Relaxed structures: P-31c Ti6O(0001) on P63/mmc Ru(0001)

4 cells of Ti6O(0001) on 13 of Ru(0001), with [11-20] along [7-5-20]; the film is strained by −4.5% and −4.5% in the plane and +2.4% along its normal. The learned potential PET-MAD placed the film on the substrate, for up to three pairs of terminations. DFT then relaxed up to 6 Å on each side of the interface, with the rest of the substrate held and the rest of the film rigid, and the same atoms of each slab alone.

The interface (12 O, 78 Ru and 72 Ti atoms), relaxed in r2SCAN+rVV10:
162
Lattice="-2.6992 9.3502 0 -6.7479 -7.0126 0 0 0 40.32" pbc="T T F"
Ru -6.747 -5.455 7.29
Ru -5.397 -3.118 7.29
Ru -6.747 -0.78 7.29
Ru -4.048 -0.78 7.29
Ru -1.349 -0.78 7.29
Ru -8.097 1.557 7.29
Ru -5.397 1.557 7.29
Ru -2.698 1.557 7.29
Ru -6.747 3.895 7.29
Ru -4.048 3.895 7.29
Ru -1.349 3.895 7.29
Ru -5.397 6.232 7.29
Ru -2.698 6.232 7.29
Ru -6.748 -3.896 9.342
Ru -4.049 -3.896 9.342
Ru -8.097 -1.558 9.342
Ru -5.398 -1.558 9.342
Ru -2.699 -1.558 9.342
Ru -6.748 0.78 9.342
Ru -4.049 0.78 9.342
Ru -1.349 0.78 9.342
Ru -8.097 3.117 9.342
Ru -5.398 3.117 9.342
Ru -2.699 3.117 9.342
Ru -4.049 5.455 9.342
Ru -2.699 7.792 9.342
Ru -6.749 -5.455 11.494
Ru -5.399 -3.118 11.494
Ru -6.749 -0.78 11.494
Ru -4.049 -0.78 11.494
Ru -1.35 -0.78 11.494
Ru -8.098 1.557 11.494
Ru -5.399 1.557 11.494
Ru -2.7 1.557 11.494
Ru -6.749 3.895 11.494
Ru -4.049 3.895 11.494
Ru -1.35 3.895 11.494
Ru -5.399 6.232 11.494
Ru -2.7 6.232 11.494
Ru -6.753 -3.888 13.636
Ru -4.053 -3.889 13.643
Ru -8.104 -1.551 13.643
Ru -5.405 -1.553 13.635
Ru -2.698 -1.557 13.644
Ru -6.748 0.794 13.636
Ru -4.042 0.783 13.635
Ru -1.348 0.785 13.635
Ru -8.095 3.127 13.638
Ru -5.393 3.132 13.645
Ru -2.695 3.124 13.643
Ru -4.053 5.463 13.635
Ru -2.7 7.805 13.641
Ru -6.748 -5.46 15.731
Ru -5.395 -3.126 15.738
Ru -6.757 -0.769 15.734
Ru -4.056 -0.795 15.733
Ru -1.362 -0.79 15.733
Ru -8.107 1.557 15.736
Ru -5.38 1.557 15.731
Ru -2.693 1.559 15.734
Ru -6.734 3.888 15.737
Ru -4.035 3.896 15.737
Ru -1.353 3.91 15.74
Ru -5.41 6.219 15.74
Ru -2.706 6.248 15.736
Ru -6.713 0.853 17.843
Ru -6.769 -3.916 17.861
Ru -4.066 -3.924 17.906
Ru -5.483 -1.573 17.856
Ru -2.728 -1.617 17.899
Ru -8.132 -1.495 17.892
Ru -3.989 0.705 17.861
Ru -1.319 0.768 17.867
Ru -8.095 3.143 17.867
Ru -5.32 3.109 17.892
Ru -2.659 3.099 17.909
Ru -4.047 5.459 17.853
Ru -2.705 7.827 17.911
Ti -5.584 -4.232 20.11
Ti -7.593 -2.4 20.102
Ti -4.784 -1.501 20.114
Ti -2.156 -0.686 20.095
Ti -6.998 0.293 20.117
Ti -4.323 1.312 20.121
Ti -1.57 1.972 20.114
Ti -8.958 2.347 20.116
Ti -6.363 3.169 20.097
Ti -3.609 3.952 20.067
Ti -5.56 5.893 20.087
Ti -2.9 6.604 20.083
Ti -7.177 -3.876 22.439
Ti -4.456 -3.085 22.414
Ti -6.464 -1.158 22.412
Ti -3.789 -0.317 22.416
Ti -1.087 0.421 22.437
Ti -8.533 0.799 22.415
Ti -5.864 1.579 22.416
Ti -3.126 2.394 22.414
Ti -7.85 3.559 22.437
Ti -5.155 4.313 22.398
Ti -2.444 5.091 22.398
Ti -4.471 7.058 22.403
O -5.368 0.034 23.684
O -1.997 3.549 23.691
O -6.705 4.711 23.692
O -3.347 8.207 23.692
Ti -5.581 -4.256 24.962
Ti -7.621 -2.304 24.963
Ti -4.908 -1.513 24.959
Ti -2.212 -0.753 24.964
Ti -6.932 0.413 24.958
Ti -4.25 1.201 24.955
Ti -1.54 1.992 24.962
Ti -8.97 2.364 24.96
Ti -6.26 3.157 24.963
Ti -3.559 3.927 24.964
Ti -5.592 5.873 24.964
Ti -2.89 6.663 24.965
Ti -7.159 -3.859 27.261
Ti -4.47 -3.077 27.26
Ti -6.492 -1.14 27.261
Ti -3.785 -0.353 27.261
Ti -1.097 0.429 27.26
Ti -8.509 0.816 27.261
Ti -5.82 1.598 27.26
Ti -3.118 2.366 27.261
Ti -7.842 3.535 27.261
Ti -5.135 4.322 27.261
Ti -2.446 5.104 27.26
Ti -4.468 7.042 27.261
O -6.041 -2.691 28.517
O -2.667 0.815 28.517
O -7.39 1.984 28.517
O -4.016 5.49 28.517
Ti -5.591 -4.243 29.766
Ti -7.609 -2.304 29.764
Ti -4.918 -1.524 29.762
Ti -2.217 -0.737 29.766
Ti -6.941 0.432 29.766
Ti -4.235 1.202 29.764
Ti -1.544 1.982 29.762
Ti -8.959 2.371 29.764
Ti -6.268 3.151 29.762
Ti -3.567 3.938 29.766
Ti -5.585 5.877 29.764
Ti -2.894 6.657 29.762
Ti -7.186 -3.856 32.044
Ti -4.458 -3.096 32.044
Ti -6.477 -1.118 32.043
Ti -3.812 -0.35 32.044
Ti -1.084 0.411 32.044
Ti -8.536 0.819 32.044
Ti -5.808 1.58 32.044
Ti -3.103 2.388 32.043
Ti -7.826 3.557 32.043
Ti -5.162 4.325 32.044
Ti -2.434 5.086 32.044
Ti -4.452 7.063 32.043
O -5.366 0.039 33.097
O -1.992 3.545 33.097
O -6.715 4.714 33.097
O -3.341 8.22 33.097

The strained slab of P-31c Ti6O(0001) alone (12 O and 72 Ti atoms), relaxed in r2SCAN+rVV10:
84
Lattice="-2.6992 9.3502 0 -6.7479 -7.0126 0 0 0 26.88" pbc="T T F"
Ti -1.508 1.911 6.84
Ti -4.886 -1.589 6.866
Ti -6.233 3.086 6.879
Ti -2.858 6.587 6.857
Ti -5.609 -4.302 7.167
Ti -7.597 -2.351 7.173
Ti -2.23 -0.79 7.169
Ti -6.955 0.372 7.168
Ti -4.216 1.162 7.17
Ti -8.947 2.33 7.17
Ti -3.576 3.885 7.17
Ti -5.568 5.84 7.168
Ti -7.206 -3.93 9.34
Ti -4.471 -3.088 9.326
Ti -6.425 -1.174 9.332
Ti -3.831 -0.424 9.341
Ti -1.098 0.423 9.327
Ti -8.554 0.748 9.34
Ti -5.818 1.588 9.329
Ti -3.049 2.336 9.329
Ti -7.774 3.502 9.332
Ti -5.179 4.254 9.341
Ti -2.446 5.098 9.33
Ti -4.399 7.011 9.33
O -5.372 0.042 10.618
O -1.998 3.55 10.619
O -6.721 4.718 10.617
O -3.348 8.226 10.617
Ti -5.583 -4.256 11.889
Ti -7.621 -2.307 11.888
Ti -4.913 -1.52 11.888
Ti -2.209 -0.749 11.89
Ti -6.933 0.419 11.889
Ti -4.247 1.199 11.887
Ti -1.54 1.986 11.888
Ti -8.971 2.369 11.887
Ti -6.263 3.155 11.888
Ti -3.56 3.926 11.89
Ti -5.597 5.875 11.886
Ti -2.889 6.662 11.888
Ti -7.161 -3.867 14.188
Ti -4.472 -3.085 14.188
Ti -6.494 -1.148 14.189
Ti -3.787 -0.361 14.188
Ti -1.098 0.421 14.188
Ti -8.51 0.808 14.188
Ti -5.821 1.59 14.188
Ti -3.12 2.358 14.189
Ti -7.843 3.527 14.189
Ti -5.136 4.314 14.188
Ti -2.448 5.096 14.188
Ti -4.469 7.034 14.189
O -6.042 -2.699 15.445
O -2.668 0.807 15.445
O -7.392 1.976 15.445
O -4.018 5.482 15.445
Ti -5.593 -4.251 16.694
Ti -7.61 -2.312 16.692
Ti -4.92 -1.532 16.69
Ti -2.219 -0.745 16.694
Ti -6.942 0.424 16.694
Ti -4.237 1.194 16.692
Ti -1.546 1.974 16.69
Ti -8.96 2.363 16.692
Ti -6.269 3.143 16.69
Ti -3.568 3.931 16.694
Ti -5.586 5.869 16.692
Ti -2.896 6.649 16.69
Ti -7.187 -3.864 18.972
Ti -4.46 -3.104 18.971
Ti -6.478 -1.127 18.97
Ti -3.814 -0.358 18.972
Ti -1.086 0.403 18.971
Ti -8.537 0.811 18.972
Ti -5.809 1.572 18.971
Ti -3.104 2.38 18.97
Ti -7.828 3.549 18.97
Ti -5.163 4.317 18.972
Ti -2.435 5.078 18.971
Ti -4.454 7.055 18.97
O -5.367 0.031 20.024
O -1.993 3.537 20.024
O -6.717 4.706 20.024
O -3.343 8.212 20.024
